Relaxed surfaces of Tb2Fe17C (C2/m)

Miller indices refer to the conventional cell with roughly a = 9.6 Å, b = 8.6 Å, c = 6.4 Å, beta = 98.9°. A slab's termination, or an adsorbate's site, needn't be the most stable one. Unless it was free, the lattice is the bulk crystal's, which may come from another functional.

A (001) slab (4 C, 68 Fe and 8 Tb atoms, net moment 178 μB), relaxed in r2SCAN:
80
Lattice="8.6442 0 0 0 9.6434 0 0 0 28.1189" pbc="T T F"
Fe 0 0.14 7.74
Fe 2.131 0.777 8.716
Fe 6.513 0.777 8.716
Tb 0 3.056 8.723
Fe 2.182 5.677 8.725
Fe 6.462 5.677 8.725
Tb 4.322 7.985 8.725
Fe 1.203 8.101 9.046
Fe 7.441 8.101 9.046
Fe 3.151 3.287 9.051
Fe 5.493 3.287 9.051
Fe 4.322 1.185 9.933
Fe 0 5.968 9.894
Fe 4.322 5.388 10.211
Fe 0 0.561 10.269
C 0 4.297 10.844
Fe 2.179 1.932 10.874
Fe 6.466 1.932 10.874
Fe 1.895 4.332 10.869
Fe 6.75 4.332 10.869
Fe 2.152 6.755 10.868
Fe 6.492 6.755 10.868
C 4.322 9.133 10.859
Fe 2.435 9.161 10.894
Fe 6.209 9.161 10.894
Fe 4.322 3.364 11.517
Fe 0 8.155 11.506
Fe 0 2.666 11.836
Fe 4.322 7.489 11.841
Fe 1.257 0.649 12.749
Fe 7.388 0.649 12.749
Fe 3.063 5.471 12.741
Fe 5.581 5.471 12.741
Tb 0 5.556 13.043
Tb 4.322 0.739 13.06
Fe 2.192 3.08 13.072
Fe 6.453 3.08 13.072
Fe 2.132 7.891 13.077
Fe 6.512 7.891 13.077
Fe 4.322 3.863 14.06
Fe 0 8.673 14.059
Fe 2.19 4.645 15.042
Fe 6.454 4.645 15.042
Fe 2.131 9.456 15.047
Fe 6.514 9.456 15.047
Tb 0 2.154 15.059
Tb 4.322 6.981 15.076
Fe 3.066 2.244 15.37
Fe 5.579 2.244 15.37
Fe 1.259 7.065 15.378
Fe 7.385 7.065 15.378
Fe 4.322 0.228 16.282
Fe 0 5.048 16.278
Fe 4.322 4.381 16.613
Fe 0 9.172 16.601
Fe 2.143 0.961 17.245
Fe 6.501 0.961 17.245
Fe 1.887 3.376 17.225
Fe 6.757 3.376 17.225
Fe 2.428 8.205 17.25
Fe 6.217 8.205 17.25
C 0 3.403 17.259
Fe 2.17 5.782 17.251
Fe 6.474 5.782 17.251
C 4.322 8.24 17.275
Fe 4.322 2.332 17.85
Fe 0 7.149 17.908
Fe 0 1.708 18.186
Fe 4.322 6.568 18.225
Fe 3.119 4.436 19.073
Fe 5.526 4.436 19.073
Fe 1.171 9.25 19.068
Fe 7.473 9.25 19.068
Fe 2.191 2.116 19.403
Fe 6.453 2.116 19.403
Tb 0 4.551 19.394
Fe 2.14 6.859 19.394
Fe 6.504 6.859 19.394
Tb 4.322 9.481 19.396
Fe 4.322 2.753 20.379

A (001) slab (2 C, 34 Fe and 4 Tb atoms, net moment 88.7 μB), relaxed in r2SCAN with the first 13 atoms held:
40
Lattice="6.4753 0 0 -0.7055 6.4367 0 0 0 27.1338" pbc="T T F"
Fe 0.36 1.365 11.756
Fe 4.452 5.93 11.756
Fe 2.721 0.427 12.089
Tb 2.331 3.715 12.087
Fe 5.642 3.685 12.089
Fe 0.012 5.793 13.074
Tb 4.875 1.435 14.061
Fe 1.564 1.464 14.059
Fe 4.485 4.723 14.059
Fe 0.371 3.784 14.393
Fe 2.049 5.656 14.393
Fe 2.726 3.361 15.301
Fe -0.388 6.152 15.638
Fe 0.813 2.138 7.76
Tb 4.137 2.096 7.754
Fe 3.733 5.395 7.76
Fe -0.351 4.518 8.057
Fe 1.241 6.294 8.057
Fe 2.01 4.003 8.929
Fe 6.062 0.37 9.238
Fe 1.982 1.485 9.897
Fe 0.01 2.91 9.892
C 3.267 2.876 9.881
Fe 4.51 4.305 9.897
Fe 2.878 6.11 9.892
Fe 0.386 5.458 10.525
Fe 4.489 1.781 10.859
Fe 2.704 0.848 16.254
Fe 0.724 2.244 16.267
C 3.943 2.27 16.278
Fe 5.221 3.656 16.254
Fe 3.618 5.472 16.267
Fe 1.151 4.773 16.879
Fe 5.186 1.156 17.207
Fe 1.089 0.631 18.088
Fe 5.261 5.285 18.088
Fe -0.102 3.018 18.427
Tb 3.039 3.08 18.437
Fe 2.759 6.209 18.427
Fe 0.843 5.048 19.379

A (110) slab (4 C, 68 Fe and 8 Tb atoms, net moment 174.4 μB), relaxed in r2SCAN with the first 28 atoms held:
80
Lattice="8.6099 0 0 -0.0499 9.6294 0 0 0 28.1882" pbc="T T F"
Fe 6.462 0.762 11.858
Fe 2.132 5.577 11.858
Fe 0.911 3.5 12.706
Fe 5.191 8.315 12.706
Fe 3.394 3.536 12.758
Fe 7.674 8.351 12.758
Fe 0.006 1.143 13.088
Fe 4.266 1.152 13.088
Tb 6.405 3.608 13.059
Fe 4.286 5.957 13.088
Fe 8.546 5.967 13.088
Tb 2.075 8.422 13.059
Fe 2.135 1.929 14.094
C 8.58 4.336 14.094
Fe 6.415 6.743 14.094
C 4.25 9.151 14.094
Tb 6.475 0.25 15.129
Fe 0.005 2.705 15.1
Fe 4.265 2.715 15.1
Tb 2.145 5.064 15.129
Fe 4.285 7.52 15.1
Fe 8.545 7.53 15.1
Fe 0.877 0.321 15.43
Fe 5.157 5.136 15.43
Fe 3.36 0.358 15.482
Fe 7.64 5.172 15.482
Fe 6.419 3.095 16.33
Fe 2.089 7.91 16.33
C 0.049 5.207 7.835
Fe 6.399 7.856 7.805
Tb 2.154 6.024 8.708
Tb 6.487 1.15 8.8
Fe 0.041 3.726 8.812
Fe 4.279 3.748 8.77
Fe 4.277 8.472 8.756
Fe 8.546 8.474 8.758
Fe 7.666 6.141 8.959
Fe 0.975 1.329 9.075
Fe 3.327 1.351 9.077
Fe 5.232 6.159 9.128
Fe 6.427 4.052 9.929
Fe 2.101 8.874 9.952
Fe 2.16 3.442 10.238
Fe 6.41 8.269 10.297
Fe 4.303 0.01 10.879
Fe 4.648 2.404 10.868
Fe 8.25 2.388 10.869
Fe 4.287 4.822 10.91
Fe 8.578 4.821 10.898
Fe 0.322 7.212 10.879
Fe 3.873 7.219 10.905
Fe -0.044 9.627 10.894
Fe 2.145 1.415 11.527
Fe 6.42 6.212 11.519
Fe 2.129 2.465 16.671
Fe 6.412 7.254 16.662
Fe 8.206 1.448 17.28
Fe 4.656 1.463 17.29
Fe 8.569 3.846 17.304
Fe 4.273 3.859 17.3
Fe 0.318 6.276 17.323
Fe 3.91 6.276 17.309
Fe 4.255 8.669 17.283
Fe 8.539 8.665 17.286
Fe 2.125 0.408 17.889
Fe 6.417 5.219 17.956
Fe 6.4 9.406 18.235
Fe 2.124 4.652 18.277
Fe 0.913 2.514 19.088
Fe 3.353 2.541 19.105
Fe 7.532 7.31 19.083
Fe 5.188 7.357 19.174
Fe 8.607 0.19 19.435
Tb 6.422 2.628 19.4
Fe 8.545 4.933 19.419
Fe 4.334 4.987 19.429
Tb 2.099 7.506 19.439
Fe 4.307 0.174 19.465
Fe 2.166 0.83 20.368
C 4.221 8.249 20.351

A (100) slab (3 C, 51 Fe and 6 Tb atoms, net moment 132 μB), relaxed in r2SCAN with the first 20 atoms held:
60
Lattice="6.442 0 0 0 8.6442 0 0 0 28.8394" pbc="T T F"
Fe 3.582 2.161 12.457
Fe 3.582 6.483 12.457
Fe 2.747 0 13.344
Tb 5.932 0 13.3
Fe 5.619 3.065 13.449
Fe 5.619 5.579 13.449
Fe 1.579 2.188 13.925
Fe 3.176 4.322 13.926
Fe 1.579 6.456 13.925
C 3.943 0 14.841
Fe 3.943 1.874 14.841
Fe 0.722 4.322 14.841
Fe 3.943 6.77 14.841
Fe 6.306 2.188 15.757
Fe 4.709 4.322 15.756
Fe 6.306 6.456 15.757
Fe 2.266 3.065 16.233
Fe 2.266 5.579 16.233
Fe 5.138 0 16.338
Tb 1.953 0 16.382
Fe 2.712 2.052 7.696
Fe 2.712 6.592 7.696
Tb 5.271 4.322 8.527
Fe 2.081 4.322 8.598
Fe 4.816 1.222 8.732
Fe 4.816 7.422 8.732
Fe 2.376 0 9.158
Fe 0.857 2.166 9.207
Fe 0.857 6.478 9.207
Fe 3.21 2.429 10.044
C 3.332 4.322 10.035
Fe 3.21 6.215 10.044
Fe 6.394 0 10.108
Fe 3.933 0 11.009
Fe 5.58 2.139 10.995
Fe 5.58 6.505 10.995
Fe 1.534 1.256 11.479
Fe 1.534 7.388 11.479
Tb 1.261 4.322 11.592
Fe 4.438 4.322 11.567
Fe 4.306 2.169 17.231
Fe 4.306 6.476 17.231
Tb 0.173 4.322 18.103
Fe 3.464 4.322 18.134
Fe 6.349 1.272 18.197
Fe 6.349 7.372 18.197
Fe 3.967 0 18.657
Fe 2.315 2.144 18.705
Fe 2.315 6.5 18.705
Fe 1.481 0 19.549
Fe 4.69 2.432 19.677
C 4.56 4.322 19.733
Fe 4.69 6.212 19.677
Fe 5.496 0 20.461
Fe 0.545 2.125 20.482
Fe 0.545 6.519 20.482
Fe 3.098 1.216 20.914
Fe 3.098 7.429 20.914
Tb 2.468 4.322 20.971
Fe 5.896 4.322 21.069

A (010) slab (3 C, 51 Fe and 6 Tb atoms, net moment 134.2 μB), relaxed in r2SCAN with the first 20 atoms held:
60
Lattice="6.442 0 0 1.4434 9.5348 0 0 0 27.0893" pbc="T T F"
Fe 5.619 3.375 12.012
Fe 2.266 6.16 12.012
Fe 3.221 0 12.629
Fe 5.584 0.916 12.943
Fe 3.582 2.384 12.916
Fe 1.579 3.852 12.889
Fe 6.306 5.683 12.889
Fe 4.304 7.151 12.916
Fe 2.301 8.619 12.943
Fe 3.943 4.767 13.203
Fe 1.545 1.392 13.82
Fe 6.341 8.143 13.82
Fe 0 0 15.077
Fe 3.987 0.915 15.077
Tb 5.932 3.226 15.077
Fe 2.747 3.27 15.077
C 3.943 4.767 15.077
Tb 1.953 6.308 15.077
Fe 5.138 6.265 15.077
Fe 3.898 8.62 15.077
Fe 1.474 1.284 7.7
Fe 6.412 8.25 7.7
Fe 3.943 4.767 8.269
Fe 5.574 0.928 8.621
Fe 3.458 2.384 8.636
Fe 1.536 3.777 8.638
Fe 6.35 5.758 8.638
Fe 4.427 7.151 8.636
Fe 2.312 8.607 8.621
Fe 3.221 0 8.901
Fe 5.531 3.418 9.488
Fe 2.354 6.116 9.488
Tb 1.202 1.528 10.741
Fe 4.41 1.509 10.749
Fe 0.722 4.767 10.731
Fe 3.476 8.026 10.749
Tb 6.683 8.006 10.741
C 3.221 0 10.774
Fe 3.158 3.857 10.769
Fe 4.728 5.678 10.769
Fe 1.561 1.38 16.326
Fe 6.324 8.155 16.326
Fe 3.943 4.767 16.936
Fe 3.603 2.379 17.215
Fe 4.282 7.155 17.215
Fe 5.608 0.913 17.259
Fe 1.56 3.83 17.294
Fe 6.325 5.704 17.294
Fe 2.278 8.622 17.259
Fe 3.221 0 17.524
Fe 5.627 3.417 18.237
Fe 2.259 6.118 18.237
Fe 3.182 3.87 19.214
Fe 4.703 5.665 19.214
Tb 1.3 1.52 19.298
Fe 4.346 1.525 19.329
Fe 3.54 8.009 19.329
Tb 6.586 8.015 19.298
C 3.221 0 19.548
Fe 0.722 4.767 19.526

A (111) slab (3 C, 51 Fe and 6 Tb atoms, net moment 133.2 μB), relaxed in r2SCAN with the first 20 atoms held:
60
Lattice="6.4753 0 0 -1.4235 9.5237 0 0 0 27.104" pbc="T T F"
Fe 0.413 1.495 12.03
Fe 2.891 2.416 12.024
Fe 5.37 3.337 12.017
Fe 0.14 5.693 12.013
Tb 3.451 5.67 11.995
Fe 4.219 8.663 12.034
Tb 0.908 8.686 12.052
Fe 1.288 3.771 13.243
Fe 4.452 1.031 13.287
Fe -1.053 7.195 13.813
Fe 3.774 3.344 14.147
Fe 0.012 0.047 14.176
Fe 2.016 1.502 14.159
Fe -0.699 4.809 14.176
C 2.538 4.809 14.176
Fe 1.303 6.273 14.204
Fe 3.061 8.116 14.193
Fe -0.346 2.423 14.539
Fe 3.789 5.846 15.109
Fe 0.625 8.587 15.065
Fe 2.191 7.141 7.602
Fe 0.802 0.777 7.786
Tb 4.218 0.867 7.781
Fe 4.935 3.972 7.797
Tb 1.549 3.881 7.863
Fe -0.325 6.237 7.925
Fe 4.601 8.021 7.959
Fe 3.713 5.777 8.908
Fe 0.587 8.465 8.863
Fe -0.359 2.41 9.527
C 3.257 0.025 9.831
Fe 1.318 6.22 9.828
Fe 0.026 0.022 9.915
Fe 2.008 1.491 9.861
Fe 3.742 3.324 9.851
Fe 5.747 4.778 9.909
Fe 3.043 8.058 9.872
Fe -1.066 7.149 10.29
Fe 4.497 1.064 10.816
Fe 1.318 3.797 10.767
Fe 0.865 0.925 16.321
Tb 4.121 0.932 16.319
Fe 4.941 3.948 16.328
Fe -0.266 6.29 16.313
Fe 4.644 8.125 16.301
Tb 1.66 3.94 16.356
Fe 2.183 7.209 16.352
Fe 3.816 5.838 17.607
Fe 0.562 8.556 17.636
Fe -0.331 2.449 18.021
Fe 6.377 0.069 18.409
Fe 1.993 1.552 18.431
Fe 3.772 3.369 18.423
Fe -0.553 4.797 18.399
Fe 1.38 6.198 18.443
Fe 3.027 8.195 18.43
C 3.159 0.053 18.683
Fe -1.061 7.183 18.761
Fe 1.414 3.705 19.348
Fe 4.446 1.231 19.356
